Relaxed structures: Pm-3m LuMg(100) on I4/mmm Ba2SnO4(001)

5 cells of LuMg(100) on 4 of Ba2SnO4(001), with [02-1] along [010]; the film is strained by −0.1% and −0.1% in the plane and +0.2% along its normal. The learned potential PET-MAD placed the film on the substrate, for up to three pairs of terminations. DFT then relaxed up to 6 Å on each side of the interface, with the rest of the substrate held and the rest of the film rigid, and the same atoms of each slab alone.

The strained slab of Pm-3m LuMg(100) alone (20 Lu and 20 Mg atoms), relaxed in r2SCAN+rVV10:
40
Lattice="8.2876 0 0 0 8.2876 0 0 0 25.92" pbc="T T F"
Lu 2.797 0.454 6.612
Lu 6.112 2.111 6.612
Lu 1.14 3.769 6.612
Lu 4.455 5.426 6.612
Lu 7.77 7.084 6.612
Mg 0.311 1.282 8.362
Mg 3.626 2.94 8.362
Mg 6.941 4.597 8.362
Mg 1.968 6.255 8.362
Mg 5.283 7.912 8.362
Lu 2.797 0.453 10.175
Lu 6.112 2.111 10.175
Lu 1.139 3.768 10.175
Lu 4.455 5.426 10.175
Lu 7.769 7.083 10.175
Mg 0.31 1.282 11.986
Mg 3.625 2.94 11.986
Mg 6.94 4.597 11.986
Mg 1.968 6.255 11.986
Mg 5.283 7.912 11.986
Lu 2.797 0.453 13.844
Lu 6.112 2.111 13.844
Lu 1.139 3.768 13.844
Lu 4.454 5.426 13.844
Lu 7.769 7.083 13.844
Mg 0.314 1.282 15.66
Mg 3.629 2.939 15.66
Mg 6.944 4.597 15.66
Mg 1.971 6.254 15.66
Mg 5.286 7.912 15.66
Lu 2.8 0.453 17.512
Lu 6.115 2.111 17.512
Lu 1.142 3.768 17.512
Lu 4.457 5.426 17.512
Lu 7.772 7.083 17.512
Mg 0.314 1.281 19.413
Mg 3.629 2.938 19.413
Mg 6.944 4.596 19.413
Mg 1.971 6.254 19.413
Mg 5.286 7.911 19.413

The interface (24 Ba, 20 Lu, 20 Mg, 48 O and 12 Sn atoms), relaxed in r2SCAN+rVV10:
124
Lattice="8.2876 0 0 0 8.2876 0 0 0 46.08" pbc="T T F"
O 4.139 0.004 6.636
O 8.283 0.004 6.636
O 4.139 4.147 6.636
O 8.283 4.147 6.636
Ba 2.072 2.072 6.733
Ba 6.216 2.072 6.733
Ba 2.072 6.216 6.733
Ba 6.216 6.216 6.733
O 2.069 0.001 8.678
Sn 4.14 0.001 8.675
O 6.213 0.001 8.678
Sn 8.284 0.001 8.675
O 4.142 2.074 8.678
O 8.286 2.074 8.678
O 2.069 4.144 8.678
Sn 4.14 4.145 8.675
O 6.213 4.144 8.678
Sn 8.284 4.145 8.675
O 4.142 6.217 8.678
O 8.286 6.217 8.678
Ba 2.067 2.071 10.62
Ba 6.211 2.071 10.62
Ba 2.067 6.215 10.62
Ba 6.211 6.215 10.62
O -0.001 0.005 10.744
O 4.143 0.005 10.744
O -0.001 4.149 10.744
O 4.143 4.149 10.744
O 2.072 2.072 13.241
O 6.216 2.072 13.241
O 2.072 6.216 13.241
O 6.216 6.216 13.241
Ba 0 0 13.365
Ba 4.144 0 13.365
Ba 0 4.144 13.365
Ba 4.144 4.144 13.365
O 2.072 0 15.311
O 6.216 0 15.311
O 0 2.072 15.311
Sn 2.072 2.072 15.311
O 4.144 2.072 15.311
Sn 6.216 2.072 15.311
O 2.072 4.144 15.311
O 6.216 4.144 15.311
O 0 6.216 15.311
Sn 2.072 6.216 15.311
O 4.144 6.216 15.311
Sn 6.216 6.216 15.311
Ba 0 0 17.258
Ba 4.144 0 17.258
Ba 0 4.144 17.258
Ba 4.144 4.144 17.258
O 2.072 2.072 17.382
O 6.216 2.072 17.382
O 2.072 6.216 17.382
O 6.216 6.216 17.382
O 8.285 0.027 19.889
O 0.029 4.145 19.889
O 4.148 4.114 19.888
O 4.115 8.281 19.889
Ba 2.072 2.07 20.004
Ba 6.216 2.07 20.008
Ba 2.073 6.214 20.008
Ba 6.216 6.214 20.001
O 6.199 0.005 21.934
O 6.234 4.134 21.935
O 0.008 6.231 21.934
O 4.137 6.197 21.936
Sn 8.271 0.01 21.952
O 0 2.087 21.984
O 4.146 2.052 21.983
O 2.09 4.143 21.984
Sn 4.162 4.129 21.952
Sn 0.013 4.16 21.952
O 2.055 8.284 21.985
Sn 4.132 8.268 21.952
Ba 2.073 2.07 23.863
Ba 6.216 2.069 23.926
Ba 2.073 6.213 23.925
Ba 6.216 6.213 23.871
O 8.192 0.021 24.023
O 4.239 4.117 24.024
O 0.025 4.238 24.023
O 4.122 8.191 24.023
Mg 8.006 0.087 26.048
Mg 4.426 4.05 26.048
Mg 0.091 4.425 26.048
Mg 4.053 8.004 26.048
Mg 2.069 2.069 27.041
Lu 6.213 6.213 28.143
Lu 4.659 1.361 28.542
Lu 7.763 2.773 28.538
Lu 2.775 4.66 28.539
Lu 1.363 7.765 28.541
Mg 7.059 0.297 30.304
Mg 2.067 2.069 30.267
Mg 5.366 3.84 30.304
Mg 0.297 5.365 30.303
Mg 3.84 7.057 30.305
Lu 4.555 1.239 32.11
Lu 7.87 2.897 32.11
Lu 2.897 4.554 32.11
Lu 6.212 6.212 32.11
Lu 1.24 7.869 32.11
Mg 7.041 0.41 33.968
Mg 2.068 2.068 33.968
Mg 5.383 3.725 33.968
Mg 0.411 5.383 33.968
Mg 3.726 7.041 33.968
Lu 4.553 1.24 35.796
Lu 7.868 2.897 35.796
Lu 2.896 4.555 35.796
Lu 6.211 6.212 35.796
Lu 1.238 7.87 35.796
Mg 7.045 0.415 37.622
Mg 2.072 2.072 37.622
Mg 5.387 3.73 37.622
Mg 0.415 5.387 37.622
Mg 3.73 7.045 37.622
Lu 4.559 1.241 39.449
Lu 7.875 2.898 39.449
Lu 2.902 4.556 39.449
Lu 6.217 6.213 39.449
Lu 1.244 7.871 39.449

The strained slab of Pm-3m LuMg(100) alone (20 Lu and 20 Mg atoms), relaxed in r2SCAN+rVV10:
40
Lattice="8.2876 0 0 0 8.2876 0 0 0 25.92" pbc="T T F"
Mg 7.036 0.408 6.446
Mg 2.063 2.065 6.446
Mg 5.378 3.723 6.446
Mg 0.406 5.38 6.446
Mg 3.721 7.038 6.446
Lu 4.55 1.237 8.437
Lu 7.865 2.894 8.437
Lu 2.892 4.552 8.437
Lu 6.207 6.209 8.437
Lu 1.235 7.867 8.437
Mg 7.035 0.408 10.274
Mg 2.063 2.065 10.274
Mg 5.378 3.723 10.274
Mg 0.405 5.38 10.274
Mg 3.72 7.038 10.274
Lu 4.549 1.237 12.076
Lu 7.864 2.894 12.076
Lu 2.892 4.552 12.076
Lu 6.207 6.209 12.076
Lu 1.234 7.867 12.076
Mg 7.035 0.408 13.934
Mg 2.063 2.065 13.934
Mg 5.378 3.723 13.934
Mg 0.405 5.38 13.934
Mg 3.72 7.038 13.934
Lu 4.548 1.237 15.762
Lu 7.863 2.895 15.762
Lu 2.89 4.552 15.762
Lu 6.205 6.21 15.762
Lu 1.233 7.867 15.762
Mg 7.039 0.412 17.588
Mg 2.067 2.07 17.588
Mg 5.382 3.727 17.588
Mg 0.409 5.385 17.588
Mg 3.724 7.042 17.588
Lu 4.554 1.238 19.415
Lu 7.869 2.896 19.415
Lu 2.897 4.553 19.415
Lu 6.212 6.211 19.415
Lu 1.239 7.868 19.415
